Relaxed structures: GaAs0.1875P0.25Sb0.5625/AlP on GaAs(001)

Each layer is strained to the substrate's lattice, and an alloy is one quasirandom cell.

Bulk GaAs0.1875P0.25Sb0.5625, strained in its (001) plane (3 As, 16 Ga, 4 P and 9 Sb atoms), relaxed in r2SCAN+rVV10:
32
Lattice="7.9917 0 0 0 7.9917 0 0 0 12.0404" pbc="T T T"
Ga 0.084 0.003 0.6
Ga 0.119 3.99 0.629
Ga 3.897 0.108 0.787
Ga 3.834 3.884 0.803
As 1.933 0.032 2.188
Sb 6.043 0.051 2.197
P 1.924 3.946 2.176
Sb 6.024 3.947 2.211
Ga 1.967 5.933 3.487
Ga 1.876 2.038 3.637
Ga 5.981 6.011 3.732
Ga 6.169 1.979 3.891
P 0.095 1.976 5.217
Sb 3.958 1.984 5.242
Sb 0.053 6.001 5.226
Sb 3.907 6.016 5.229
Ga 0.032 3.833 6.633
Ga 0.105 0.148 6.721
Ga 4 4.005 6.822
Ga 3.867 0.003 6.911
Sb 6.043 0.034 8.339
Sb 1.947 3.973 8.33
Sb 6.075 3.953 8.336
As 1.92 0.058 8.352
Ga 1.85 6.091 9.79
Ga 1.942 1.937 9.904
Ga 6.182 5.986 9.927
Ga 6.044 1.999 10.034
P 0.051 1.992 11.329
As 3.939 1.992 11.324
P 0.077 6.001 11.328
Sb 3.964 5.997 11.315

A superlattice of the two layers (24 Al, 4 As, 24 Ga, 30 P and 14 Sb atoms), relaxed in r2SCAN:
96
Lattice="7.9917 0 0 0 7.9917 0 0 0 33.8781" pbc="T T T"
Ga 3.897 0.034 0.715
Ga 0.102 3.992 0.738
Ga 0.08 7.989 0.669
Ga 3.874 3.955 0.779
As 1.97 0.021 2.192
Sb 6.007 0.04 2.209
P 1.97 3.961 2.191
Sb 6.004 3.964 2.281
Ga 1.983 5.937 3.508
Ga 1.912 2.039 3.638
Ga 5.97 6.033 3.781
Ga 6.142 1.965 3.908
P 0.098 1.973 5.202
Sb 0.061 6.007 5.239
Sb 3.955 1.982 5.285
Sb 3.901 6.022 5.271
Ga 0.037 3.828 6.633
Ga 0.107 0.155 6.73
Ga 3.861 0.004 6.946
Ga 4.002 4.008 6.851
Sb 1.942 3.974 8.347
Sb 6.046 0.037 8.354
As 1.912 0.061 8.37
Sb 6.084 3.954 8.351
Ga 1.848 6.096 9.806
Ga 1.938 1.936 9.918
Ga 6.182 5.988 9.943
Ga 6.043 2 10.049
P 0.05 1.989 11.339
As 3.934 1.988 11.336
P 0.076 6.006 11.34
Sb 3.961 6.002 11.337
Ga 0.071 0.005 12.657
Ga 0.124 3.991 12.665
Ga 3.896 0.116 12.856
Ga 3.823 3.879 12.852
As 1.918 0.041 14.246
P 1.913 3.945 14.228
Sb 6.03 3.942 14.223
Sb 6.045 0.058 14.272
Ga 1.958 5.936 15.531
Ga 1.845 2.044 15.707
Ga 5.983 5.982 15.758
Ga 6.196 2.016 15.939
Sb 3.964 2.011 17.238
Sb 3.913 5.981 17.245
P 0.083 2.014 17.333
Sb 0.044 5.983 17.265
Al 0.037 0.125 18.77
Al 0.03 3.876 18.797
Al 3.965 0.01 18.879
Al 3.974 3.986 18.905
P 6.022 0.021 20.112
P 6.023 3.972 20.137
P 1.972 0.023 20.18
P 1.974 3.972 20.192
Al 6.024 5.997 21.431
Al 1.996 1.995 21.514
Al 5.997 1.991 21.474
Al 1.973 5.995 21.468
P 4.007 5.994 22.743
P 4.006 1.994 22.795
P 7.983 1.994 22.805
P 7.985 5.994 22.793
Al 4.001 4.004 24.088
Al 7.988 3.996 24.106
Al 4 7.979 24.09
Al 7.989 7.987 24.109
P 2.002 3.997 25.41
P 5.99 3.997 25.412
P 2.003 7.985 25.41
P 5.99 7.986 25.411
Al 2.001 1.994 26.727
Al 5.992 1.994 26.719
Al 1.999 5.992 26.731
Al 5.992 5.992 26.724
P 4.003 1.992 28.037
P 7.985 1.993 28.04
P 4.002 5.994 28.037
P 7.984 5.994 28.037
Al 4.004 3.994 29.343
Al 7.981 3.998 29.349
Al 4.006 7.988 29.355
Al 7.979 7.985 29.361
P 2.001 4 30.63
P 2 7.983 30.646
P 5.988 3.998 30.68
P 5.988 7.984 30.703
Al 1.993 2.003 31.925
Al 5.99 2.007 32
Al 2.013 5.984 31.953
Al 5.979 5.979 32.025
P 0.033 2.012 33.261
P 3.951 2.011 33.264
P 0.037 5.974 33.27
P 3.958 5.976 33.329
